Relaxed surfaces of ErMn2Ge2 (I4/mmm)

Miller indices refer to the conventional cell with roughly a = 4.0 Å, c = 10.9 Å. A slab's termination, or an adsorbate's site, needn't be the most stable one. Unless it was free, the lattice is the bulk crystal's, which may come from another functional.

A (001) slab (8 Er, 16 Ge and 16 Mn atoms, net moment 0.1 μB), relaxed in RPBE:
40
Lattice="4.0584 0 0 0 8.1168 0 0 0 36.9896" pbc="T T F"
Er 2.029 2.029 8.094
Ge 0 0.019 8.777
Ge 0 4.04 8.777
Mn 0 6.088 10.283
Mn 2.029 0.008 10.363
Mn 0 2.029 10.443
Mn 2.029 4.051 10.363
Ge 2.029 2.029 11.842
Ge 2.029 6.088 11.785
Er 0 4.067 13.068
Er 0 8.108 13.068
Ge 2.029 6.088 14.312
Ge 2.029 2.029 14.357
Mn 0 6.088 15.749
Mn 0 2.029 15.762
Mn 2.029 4.07 15.753
Mn 2.029 8.105 15.753
Ge 0 4.06 17.214
Ge 0 8.115 17.214
Er 2.029 2.029 18.486
Er 2.029 6.088 18.503
Ge 0 0.001 19.776
Ge 0 4.057 19.776
Mn 2.029 0.012 21.237
Mn 0 2.029 21.241
Mn 2.029 4.047 21.237
Mn 0 6.088 21.227
Ge 2.029 6.088 22.632
Ge 2.029 2.029 22.678
Er 0 0.008 23.922
Er 0 4.05 23.922
Ge 2.029 6.088 25.147
Ge 2.029 2.029 25.205
Mn 0 6.088 26.547
Mn 2.029 4.066 26.627
Mn 2.029 8.109 26.627
Mn 0 2.029 26.707
Ge 0 4.077 28.213
Ge 0 8.098 28.213
Er 2.029 6.088 28.895

A (001) slab with H added as an adsorbate (16 Er, 32 Ge, 1 H and 32 Mn atoms, net moment 0.8 μB), relaxed in RPBE with the first 42 atoms held:
81
Lattice="8.1168 0 0 0 8.1168 0 0 0 36.9896" pbc="T T F"
Er 2.029 2.029 6.844
Er 6.088 2.029 6.844
Ge 0 0.019 7.527
Ge 4.058 0.019 7.527
Ge 0 4.04 7.527
Ge 4.058 4.04 7.527
Mn 0 6.088 9.033
Mn 4.058 6.088 9.033
Mn 2.029 0.008 9.113
Mn 6.088 0.008 9.113
Mn 2.029 4.051 9.113
Mn 6.088 4.051 9.113
Mn 0 2.029 9.193
Mn 4.058 2.029 9.193
Ge 2.029 6.088 10.535
Ge 6.088 6.088 10.535
Ge 2.029 2.029 10.592
Ge 6.088 2.029 10.592
Er 0 4.067 11.818
Er 4.058 4.067 11.818
Er 0 8.108 11.818
Er 4.058 8.108 11.818
Ge 2.029 2.029 13.107
Ge 6.088 2.029 13.107
Ge 2.029 6.088 13.062
Ge 6.088 6.088 13.062
Mn 0 2.029 14.512
Mn 4.058 2.029 14.512
Mn 2.029 4.07 14.503
Mn 6.088 4.07 14.503
Mn 0 6.088 14.499
Mn 4.058 6.088 14.499
Mn 2.029 8.105 14.503
Mn 6.088 8.105 14.503
Ge 0 4.06 15.964
Ge 4.058 4.06 15.964
Ge 0 8.115 15.964
Ge 4.058 8.115 15.964
Er 2.029 2.029 17.236
Er 6.088 2.029 17.236
Er 2.029 6.088 17.253
Er 6.088 6.088 17.253
Ge 0 0.008 18.53
Ge 4.058 0.005 18.527
Ge 0 4.059 18.531
Ge 4.058 4.061 18.529
Mn 2.029 0.022 19.988
Mn 6.087 0.022 19.988
Mn 0 2.034 20.008
Mn 4.058 2.033 19.989
Mn 2.029 4.054 19.993
Mn 6.088 4.054 19.994
Mn 0 6.093 19.984
Mn 4.058 6.093 19.976
Ge 2.036 2.037 21.436
Ge 6.081 2.037 21.436
Ge 2.03 6.097 21.387
Ge 6.086 6.097 21.387
Er 0 0.014 22.697
Er 4.058 0.004 22.674
Er 0 4.051 22.697
Er 4.058 4.062 22.674
Ge 2.035 6.088 23.9
Ge 6.082 6.088 23.9
Ge 2.065 2.028 23.964
Ge 6.052 2.028 23.964
Mn 0 2.032 25.334
Mn 0 6.09 25.269
Mn 2.1 4.073 25.388
Mn 6.017 4.073 25.388
Mn 4.058 6.086 25.354
Mn 2.097 8.1 25.388
Mn 6.02 8.101 25.388
Mn 4.058 2.03 25.555
Ge 0 0.04 26.783
Ge 0 4.026 26.786
Ge 4.058 8.039 27.047
Ge 4.059 4.137 27.052
Er 1.848 6.089 27.78
Er 6.269 6.089 27.78
H 0 6.09 28.988

A (001) slab (16 Er, 32 Ge and 32 Mn atoms, net moment 0.2 μB), relaxed in RPBE with the first 42 atoms held:
80
Lattice="8.1168 0 0 0 8.1168 0 0 0 36.9896" pbc="T T F"
Er 2.029 2.029 6.844
Er 6.088 2.029 6.844
Ge 0 0.019 7.527
Ge 4.058 0.019 7.527
Ge 0 4.04 7.527
Ge 4.058 4.04 7.527
Mn 0 6.088 9.033
Mn 4.058 6.088 9.033
Mn 2.029 0.008 9.113
Mn 6.088 0.008 9.113
Mn 2.029 4.051 9.113
Mn 6.088 4.051 9.113
Mn 0 2.029 9.193
Mn 4.058 2.029 9.193
Ge 2.029 6.088 10.535
Ge 6.088 6.088 10.535
Ge 2.029 2.029 10.592
Ge 6.088 2.029 10.592
Er 0 4.067 11.818
Er 4.058 4.067 11.818
Er 0 8.108 11.818
Er 4.058 8.108 11.818
Ge 2.029 2.029 13.107
Ge 6.088 2.029 13.107
Ge 2.029 6.088 13.062
Ge 6.088 6.088 13.062
Mn 0 2.029 14.512
Mn 4.058 2.029 14.512
Mn 2.029 4.07 14.503
Mn 6.088 4.07 14.503
Mn 0 6.088 14.499
Mn 4.058 6.088 14.499
Mn 2.029 8.105 14.503
Mn 6.088 8.105 14.503
Ge 0 4.06 15.964
Ge 4.058 4.06 15.964
Ge 0 8.115 15.964
Ge 4.058 8.115 15.964
Er 2.029 2.029 17.236
Er 6.088 2.029 17.236
Er 2.029 6.088 17.253
Er 6.088 6.088 17.253
Ge 0 0.002 18.528
Ge 4.058 0.002 18.528
Ge 0 4.057 18.528
Ge 4.058 4.057 18.528
Mn 2.029 0.013 19.99
Mn 6.088 0.013 19.99
Mn 0 2.029 19.993
Mn 4.058 2.029 19.997
Mn 2.029 4.045 19.99
Mn 6.088 4.045 19.99
Mn 0 6.088 19.979
Mn 4.058 6.088 19.981
Ge 2.028 2.029 21.433
Ge 6.089 2.029 21.433
Ge 2.028 6.088 21.386
Ge 6.089 6.088 21.386
Er 0 0.009 22.68
Er 4.058 0.009 22.679
Er 0 4.05 22.68
Er 4.058 4.05 22.679
Ge 2.031 6.088 23.901
Ge 6.086 6.088 23.901
Ge 2.03 2.029 23.962
Ge 6.087 2.029 23.962
Mn 0 6.088 25.302
Mn 4.058 6.088 25.303
Mn 2.03 4.068 25.384
Mn 6.087 4.068 25.384
Mn 2.03 8.107 25.384
Mn 6.087 8.107 25.384
Mn 0 2.029 25.469
Mn 4.058 2.029 25.47
Ge 0 4.082 26.97
Ge 4.058 4.082 26.972
Ge 0 8.093 26.97
Ge 4.058 8.093 26.972
Er 2.03 6.088 27.66
Er 6.087 6.088 27.66
